Relaxed structures from a DFT study of C on Si's site at the Lomer edge dislocation in Si (Fd-3m)

They can include metastable forms and reference structures, such as a clean host or a free molecule. Learned potentials proposed many of the starting structures, and made any amorphous part.

The defect in the dipole's cell (CSi559, charge +2), relaxed in r2SCAN:
560
Lattice="19.118 -19.3038 -1.9265 19.1181 19.3038 1.9234 0 0 15.3992" pbc="T T T"
Si 19.197 -17.249 -0.001
Si 21.209 -15.865 -0.003
Si 17.38 -15.845 -0.003
Si 15.885 -11.684 0
Si 19.62 -11.739 -0.002
Si 23.465 -11.728 -0.003
Si 14.004 -10.352 0.034
Si 25.446 -10.362 -0.003
Si 10.197 -10.295 -0.005
Si 17.774 -10.32 -0.001
Si 21.545 -10.342 -0.003
Si 8.272 -6.472 0
Si 12.109 -6.472 0
Si 15.815 -6.315 -0.002
Si 19.528 -6.189 -0.004
Si 23.398 -6.158 -0.004
Si 27.353 -6.025 -0.003
Si 31.275 -6.027 -0.004
Si 10.192 -5.233 0
Si 6.49 -5.02 0
Si 13.895 -5.019 -0.001
Si 17.574 -4.816 -0.003
Si 21.395 -4.8 -0.004
Si 25.292 -4.729 -0.005
Si 33.336 -4.731 -0.004
Si 29.314 -4.56 -0.004
Si 8.999 -1.238 -0.001
Si 11.38 -1.239 0
Si 5.41 -0.761 -0.001
Si 14.97 -0.76 -0.001
Si 1.541 -0.708 -0.001
Si 18.844 -0.706 -0.001
Si 22.727 -0.661 -0.002
Si 35.902 -0.662 -0.003
Si 26.687 -0.498 0.019
Si 31.946 -0.499 0.019
Si 12.069 -11.639 0.053
Si 18.848 -18.594 1.922
Si 17.528 -14.486 1.921
Si 21.373 -14.492 1.921
Si 19.496 -13.109 1.921
Si 23.381 -13.131 1.921
Si 15.756 -12.991 1.922
Si 10.192 -9.02 1.923
Si 14.039 -9.023 1.922
Si 17.78 -8.981 1.921
Si 21.55 -8.95 1.921
Si 25.449 -8.927 1.922
Si 29.313 -8.919 1.922
Si 8.266 -7.748 1.924
Si 12.124 -7.747 1.924
Si 15.886 -7.63 1.923
Si 19.626 -7.557 1.921
Si 23.469 -7.561 1.921
Si 27.376 -7.475 1.921
Si 10.189 -3.989 1.924
Si 6.584 -3.718 1.925
Si 13.795 -3.718 1.923
Si 17.377 -3.459 1.921
Si 21.212 -3.43 1.921
Si 25.167 -3.333 1.919
Si 33.463 -3.335 1.92
Si 29.316 -3.102 1.923
Si 8.503 -2.471 1.924
Si 11.877 -2.471 1.925
Si 4.985 -2.094 1.924
Si 15.397 -2.091 1.924
Si 19.196 -2.05 1.924
Si 23.06 -2.016 1.922
Si 35.569 -2.017 1.92
Si 27.064 -1.884 1.922
Si 31.568 -1.885 1.921
Si 7.937 1.901 1.924
Si 12.445 1.901 1.925
Si 3.937 2.025 1.924
Si 16.448 2.024 1.925
Si 20.311 2.053 1.925
Si 24.112 2.094 1.926
Si 34.519 2.095 1.923
Si 10.191 3.118 1.924
Si 6.04 3.349 1.923
Si 14.344 3.347 1.925
Si 18.298 3.436 1.926
Si 22.134 3.456 1.925
Si 25.705 3.725 1.934
Si 32.929 3.725 1.931
Si 8.256 7.491 1.923
Si 12.132 7.49 1.923
Si 16.041 7.573 1.924
Si 19.887 7.561 1.926
Si 23.623 7.617 1.927
Si 10.194 8.934 1.923
Si 14.06 8.94 1.923
Si 17.961 8.958 1.924
Si 21.734 8.982 1.927
Si 23.687 12.987 1.924
Si 16.111 13.143 1.922
Si 19.978 13.111 1.923
Si 18.113 14.501 1.922
Si 21.931 14.484 1.923
Si 27.669 2.562 1.979
Si 30.965 2.563 1.979
Si 27.44 7.664 1.977
Si 25.508 8.95 1.96
Si 29.317 4.151 2.21
Si 19.197 -17.25 3.846
Si 21.21 -15.865 3.846
Si 17.38 -15.845 3.846
Si 15.884 -11.684 3.843
Si 19.619 -11.74 3.844
Si 23.464 -11.728 3.846
Si 12.068 -11.639 3.792
Si 14.003 -10.352 3.811
Si 25.446 -10.363 3.846
Si 17.773 -10.32 3.844
Si 21.544 -10.343 3.845
Si 8.271 -6.472 3.848
Si 12.109 -6.472 3.847
Si 15.815 -6.315 3.846
Si 19.527 -6.189 3.846
Si 23.398 -6.158 3.846
Si 27.353 -6.028 3.847
Si 31.276 -6.029 3.846
Si 10.192 -5.234 3.849
Si 6.49 -5.02 3.849
Si 13.895 -5.019 3.848
Si 17.573 -4.816 3.848
Si 21.395 -4.8 3.847
Si 25.292 -4.73 3.846
Si 33.336 -4.732 3.847
Si 29.314 -4.565 3.847
Si 8.999 -1.239 3.849
Si 11.38 -1.239 3.85
Si 5.411 -0.762 3.849
Si 14.969 -0.761 3.848
Si 1.544 -0.71 3.849
Si 18.841 -0.708 3.848
Si 22.721 -0.667 3.847
Si 35.907 -0.668 3.846
Si 26.662 -0.545 3.847
Si 31.971 -0.545 3.846
Si 7.542 0.551 3.849
Si 12.838 0.551 3.85
Si 3.602 0.672 3.848
Si 16.784 0.671 3.85
Si 20.662 0.709 3.849
Si 24.536 0.763 3.849
Si 34.098 0.763 3.845
Si 28.125 1.237 3.846
Si 30.51 1.236 3.846
Si 10.192 4.579 3.849
Si 6.161 4.747 3.848
Si 14.224 4.745 3.85
Si 18.132 4.809 3.85
Si 21.98 4.815 3.849
Si 25.708 5.035 3.848
Si 32.921 5.035 3.845
C 29.315 5.215 3.846
Si 8.227 6.043 3.848
Si 12.158 6.042 3.849
Si 16.123 6.17 3.849
Si 20.012 6.191 3.85
Si 23.755 6.311 3.849
Si 27.691 6.271 3.847
Si 30.941 6.271 3.846
Si 21.726 10.32 3.849
Si 25.465 10.281 3.848
Si 14.059 10.375 3.848
Si 17.957 10.35 3.848
Si 16.038 11.739 3.848
Si 19.881 11.743 3.848
Si 23.621 11.672 3.848
Si 12.132 11.828 3.848
Si 22.123 15.842 3.848
Si 18.294 15.871 3.847
Si 20.31 17.251 3.847
Si 10.197 -10.295 3.853
Si 29.317 4.151 5.482
Si 14.019 -9.053 5.744
Si 27.669 2.562 5.713
Si 30.965 2.563 5.713
Si 27.439 7.664 5.716
Si 25.508 8.951 5.736
Si 18.846 -18.593 5.772
Si 17.578 -14.488 5.77
Si 21.394 -14.494 5.771
Si 19.527 -13.106 5.771
Si 23.393 -13.13 5.771
Si 15.822 -12.995 5.769
Si 10.192 -9.014 5.774
Si 17.776 -8.984 5.768
Si 21.548 -8.951 5.77
Si 25.448 -8.927 5.772
Si 29.313 -8.92 5.772
Si 8.264 -7.749 5.771
Si 12.125 -7.749 5.771
Si 15.869 -7.649 5.759
Si 19.622 -7.559 5.77
Si 23.468 -7.562 5.771
Si 27.376 -7.475 5.772
Si 10.189 -3.991 5.774
Si 6.584 -3.72 5.774
Si 13.795 -3.719 5.772
Si 17.377 -3.458 5.771
Si 21.212 -3.43 5.772
Si 25.167 -3.333 5.773
Si 33.463 -3.335 5.773
Si 29.316 -3.102 5.77
Si 8.503 -2.473 5.774
Si 11.877 -2.472 5.775
Si 4.986 -2.094 5.774
Si 15.396 -2.092 5.774
Si 19.196 -2.051 5.774
Si 23.06 -2.016 5.773
Si 35.569 -2.018 5.771
Si 27.064 -1.885 5.772
Si 31.568 -1.885 5.771
Si 7.937 1.901 5.774
Si 12.445 1.9 5.774
Si 3.937 2.025 5.773
Si 16.448 2.024 5.774
Si 20.311 2.053 5.772
Si 24.112 2.094 5.77
Si 34.519 2.095 5.768
Si 10.19 3.118 5.774
Si 6.041 3.349 5.773
Si 14.343 3.346 5.775
Si 18.298 3.436 5.775
Si 22.133 3.456 5.775
Si 25.705 3.724 5.761
Si 32.929 3.725 5.759
Si 8.256 7.49 5.773
Si 12.132 7.49 5.773
Si 16.041 7.573 5.773
Si 19.888 7.561 5.772
Si 23.623 7.618 5.769
Si 10.194 8.934 5.773
Si 14.06 8.939 5.773
Si 17.962 8.957 5.773
Si 21.734 8.982 5.772
Si 23.687 12.987 5.773
Si 16.111 13.143 5.773
Si 19.978 13.111 5.773
Si 18.112 14.501 5.773
Si 21.932 14.484 5.773
Si 29.315 5.217 7.575
Si 19.201 -17.25 7.696
Si 21.214 -15.864 7.696
Si 17.388 -15.842 7.696
Si 15.894 -11.683 7.694
Si 19.628 -11.738 7.696
Si 23.469 -11.727 7.696
Si 12.118 -11.569 7.695
Si 25.448 -10.361 7.697
Si 10.197 -10.291 7.7
Si 14.043 -10.304 7.693
Si 17.781 -10.318 7.695
Si 21.55 -10.34 7.697
Si 8.269 -6.476 7.697
Si 12.111 -6.476 7.696
Si 15.808 -6.327 7.686
Si 19.526 -6.192 7.695
Si 23.397 -6.158 7.697
Si 27.353 -6.026 7.697
Si 31.276 -6.027 7.696
Si 10.192 -5.239 7.697
Si 6.489 -5.022 7.698
Si 13.895 -5.021 7.697
Si 17.568 -4.824 7.692
Si 21.394 -4.801 7.697
Si 25.291 -4.73 7.697
Si 33.337 -4.732 7.697
Si 29.314 -4.56 7.697
Si 8.999 -1.241 7.699
Si 11.38 -1.241 7.7
Si 5.41 -0.762 7.699
Si 14.97 -0.761 7.698
Si 1.543 -0.71 7.699
Si 18.843 -0.708 7.698
Si 22.726 -0.661 7.696
Si 35.902 -0.662 7.694
Si 26.687 -0.499 7.674
Si 31.946 -0.499 7.673
Si 12.838 0.55 7.699
Si 7.542 0.55 7.699
Si 3.601 0.672 7.698
Si 16.785 0.671 7.699
Si 20.664 0.711 7.698
Si 24.541 0.773 7.696
Si 34.093 0.774 7.693
Si 28.133 1.319 7.655
Si 30.502 1.318 7.655
Si 10.192 4.579 7.698
Si 6.169 4.747 7.698
Si 14.217 4.745 7.699
Si 18.112 4.807 7.699
Si 21.931 4.813 7.698
Si 25.618 5.024 7.689
Si 33.012 5.025 7.686
Si 8.23 6.043 7.698
Si 12.155 6.042 7.699
Si 16.111 6.17 7.699
Si 19.981 6.194 7.699
Si 23.691 6.308 7.696
Si 27.412 6.469 7.689
Si 31.222 6.468 7.688
Si 25.484 10.25 7.669
Si 17.959 10.349 7.698
Si 21.73 10.318 7.696
Si 14.06 10.375 7.698
Si 16.04 11.739 7.698
Si 19.884 11.741 7.697
Si 23.638 11.653 7.684
Si 12.132 11.828 7.698
Si 22.123 15.842 7.698
Si 18.294 15.87 7.698
Si 20.31 17.251 7.697
Si 18.848 -18.593 9.62
Si 17.582 -14.487 9.621
Si 21.396 -14.494 9.621
Si 19.531 -13.105 9.621
Si 23.395 -13.13 9.621
Si 15.828 -12.991 9.621
Si 10.192 -9.013 9.623
Si 14.043 -9.02 9.622
Si 17.78 -8.983 9.621
Si 21.552 -8.948 9.623
Si 25.45 -8.925 9.623
Si 29.313 -8.918 9.622
Si 8.262 -7.746 9.624
Si 12.127 -7.746 9.624
Si 15.887 -7.627 9.623
Si 19.626 -7.558 9.622
Si 23.471 -7.558 9.624
Si 27.377 -7.472 9.623
Si 10.19 -3.996 9.624
Si 6.583 -3.722 9.624
Si 13.796 -3.722 9.623
Si 17.373 -3.468 9.621
Si 21.213 -3.429 9.621
Si 25.175 -3.317 9.613
Si 33.455 -3.319 9.614
Si 29.316 -3.09 9.617
Si 8.504 -2.477 9.623
Si 11.876 -2.476 9.624
Si 4.986 -2.096 9.623
Si 15.397 -2.094 9.623
Si 19.192 -2.056 9.622
Si 23.061 -2.012 9.621
Si 35.568 -2.013 9.619
Si 27.073 -1.858 9.609
Si 31.559 -1.858 9.608
Si 7.938 1.9 9.623
Si 12.444 1.9 9.624
Si 3.939 2.024 9.623
Si 16.446 2.023 9.624
Si 20.308 2.052 9.622
Si 24.112 2.101 9.621
Si 34.52 2.103 9.618
Si 27.632 2.495 9.613
Si 31.002 2.495 9.613
Si 10.191 3.118 9.623
Si 6.042 3.349 9.623
Si 14.342 3.346 9.624
Si 18.294 3.437 9.625
Si 22.127 3.459 9.624
Si 25.71 3.732 9.619
Si 32.926 3.731 9.616
Si 29.318 4.011 9.566
Si 8.257 7.491 9.624
Si 12.131 7.49 9.624
Si 16.037 7.574 9.624
Si 19.879 7.563 9.624
Si 23.613 7.62 9.621
Si 27.389 7.735 9.619
Si 10.194 8.935 9.624
Si 14.057 8.941 9.624
Si 17.956 8.96 9.624
Si 21.727 8.983 9.623
Si 25.468 9 9.619
Si 23.693 12.975 9.613
Si 16.112 13.142 9.624
Si 19.979 13.109 9.623
Si 18.114 14.5 9.623
Si 21.937 14.476 9.617
Si 19.201 -17.251 11.546
Si 21.214 -15.864 11.546
Si 17.388 -15.843 11.545
Si 15.894 -11.683 11.548
Si 19.628 -11.738 11.546
Si 23.469 -11.727 11.546
Si 12.118 -11.569 11.549
Si 25.448 -10.361 11.547
Si 10.197 -10.291 11.547
Si 17.781 -10.318 11.547
Si 21.55 -10.341 11.547
Si 19.528 -6.19 11.547
Si 23.404 -6.148 11.547
Si 27.355 -6.019 11.547
Si 31.274 -6.02 11.547
Si 13.895 -5.02 11.55
Si 21.396 -4.798 11.547
Si 25.3 -4.713 11.546
Si 33.328 -4.714 11.547
Si 29.314 -4.551 11.547
Si 8.999 -1.241 11.547
Si 11.38 -1.241 11.548
Si 5.411 -0.763 11.548
Si 14.969 -0.762 11.547
Si 1.544 -0.711 11.547
Si 18.841 -0.709 11.546
Si 22.725 -0.661 11.546
Si 35.903 -0.662 11.545
Si 26.674 -0.526 11.546
Si 31.959 -0.527 11.546
Si 12.838 0.549 11.549
Si 7.543 0.55 11.547
Si 3.602 0.671 11.548
Si 16.784 0.67 11.549
Si 20.662 0.71 11.547
Si 24.54 0.773 11.547
Si 34.095 0.774 11.545
Si 28.129 1.267 11.545
Si 30.506 1.267 11.546
Si 10.193 4.579 11.548
Si 6.17 4.747 11.547
Si 14.216 4.744 11.549
Si 18.11 4.807 11.549
Si 21.927 4.814 11.549
Si 25.609 5.025 11.547
Si 33.021 5.025 11.544
Si 29.316 5.222 11.546
Si 8.231 6.043 11.548
Si 12.155 6.042 11.548
Si 16.11 6.171 11.549
Si 19.978 6.195 11.549
Si 23.685 6.311 11.549
Si 27.404 6.466 11.547
Si 31.23 6.466 11.546
Si 21.725 10.319 11.549
Si 25.46 10.284 11.548
Si 14.057 10.377 11.549
Si 19.881 11.742 11.549
Si 23.619 11.675 11.548
Si 12.131 11.831 11.549
Si 22.127 15.832 11.548
Si 18.293 15.872 11.547
Si 20.314 17.246 11.546
Si 14.043 -10.304 11.552
Si 8.269 -6.475 11.551
Si 12.112 -6.476 11.551
Si 15.81 -6.325 11.557
Si 10.192 -5.239 11.551
Si 6.489 -5.021 11.551
Si 17.569 -4.822 11.552
Si 17.955 10.352 11.55
Si 16.036 11.743 11.551
Si 18.845 -18.591 13.472
Si 17.578 -14.489 13.471
Si 21.394 -14.494 13.471
Si 19.527 -13.107 13.471
Si 23.394 -13.131 13.471
Si 15.822 -12.995 13.473
Si 14.02 -9.053 13.499
Si 10.192 -9.014 13.472
Si 17.776 -8.984 13.473
Si 21.549 -8.949 13.471
Si 25.449 -8.925 13.471
Si 29.313 -8.918 13.471
Si 8.264 -7.749 13.477
Si 12.125 -7.749 13.477
Si 15.869 -7.648 13.485
Si 19.622 -7.559 13.472
Si 23.469 -7.559 13.469
Si 27.376 -7.472 13.47
Si 10.189 -3.99 13.473
Si 6.583 -3.719 13.475
Si 13.796 -3.719 13.473
Si 17.378 -3.457 13.471
Si 21.215 -3.427 13.471
Si 25.176 -3.317 13.478
Si 33.454 -3.319 13.479
Si 29.316 -3.09 13.475
Si 8.503 -2.472 13.473
Si 11.877 -2.472 13.474
Si 4.985 -2.094 13.474
Si 15.397 -2.092 13.474
Si 19.197 -2.049 13.473
Si 23.062 -2.011 13.473
Si 35.567 -2.012 13.471
Si 27.074 -1.857 13.485
Si 31.558 -1.858 13.484
Si 7.938 1.9 13.473
Si 12.444 1.899 13.473
Si 3.939 2.024 13.473
Si 16.446 2.023 13.474
Si 20.307 2.051 13.472
Si 24.112 2.101 13.473
Si 34.52 2.103 13.471
Si 27.632 2.495 13.477
Si 31.002 2.495 13.478
Si 10.191 3.118 13.473
Si 6.043 3.349 13.472
Si 14.342 3.346 13.474
Si 18.294 3.436 13.475
Si 22.127 3.458 13.474
Si 25.709 3.731 13.476
Si 32.926 3.732 13.473
Si 29.318 4.011 13.526
Si 8.257 7.491 13.473
Si 12.131 7.49 13.473
Si 16.037 7.573 13.474
Si 19.88 7.562 13.475
Si 23.614 7.619 13.475
Si 27.389 7.735 13.473
Si 10.194 8.935 13.473
Si 14.057 8.941 13.473
Si 17.957 8.959 13.474
Si 21.727 8.983 13.475
Si 25.468 9 13.477
Si 23.693 12.976 13.484
Si 19.977 13.11 13.474
Si 16.105 13.153 13.473
Si 18.112 14.503 13.473
Si 21.936 14.477 13.478
Si 7.542 0.552 15.398
Si 12.839 0.551 15.399
Si 3.6 0.673 15.398
Si 16.785 0.672 15.4
Si 20.665 0.712 15.4
Si 24.541 0.773 15.4
Si 34.093 0.774 15.397
Si 28.133 1.319 15.436
Si 30.502 1.319 15.437
Si 10.192 4.579 15.398
Si 6.169 4.746 15.397
Si 14.217 4.744 15.399
Si 18.112 4.807 15.399
Si 21.931 4.812 15.399
Si 25.618 5.023 15.406
Si 33.012 5.025 15.403
Si 8.23 6.043 15.398
Si 12.155 6.042 15.398
Si 16.111 6.17 15.399
Si 19.981 6.193 15.4
Si 23.691 6.307 15.4
Si 27.412 6.468 15.404
Si 31.221 6.469 15.403
Si 25.485 10.25 15.425
Si 21.73 10.318 15.401
Si 14.059 10.377 15.397
Si 17.958 10.351 15.398
Si 16.038 11.742 15.396
Si 19.884 11.742 15.399
Si 23.638 11.653 15.412
Si 12.132 11.831 15.397
Si 22.121 15.843 15.398
Si 18.291 15.873 15.398
Si 20.309 17.253 15.397
Si 29.316 5.216 15.517
